Relaxed crystal structures

ZnB2O4 (I-4), no spin, relaxed in r2SCAN+U:
{"group": "I-4", "cell": {"a": 4.202, "c": 6.571}, "sites": [["Zn", "2b", 0, 0, 0.5], ["B", "2a", 0, 0, 0], ["B", "2c", 0, 0.5, 0.25], ["O", "8g", 0.1512, 0.2505, 0.1259]]}
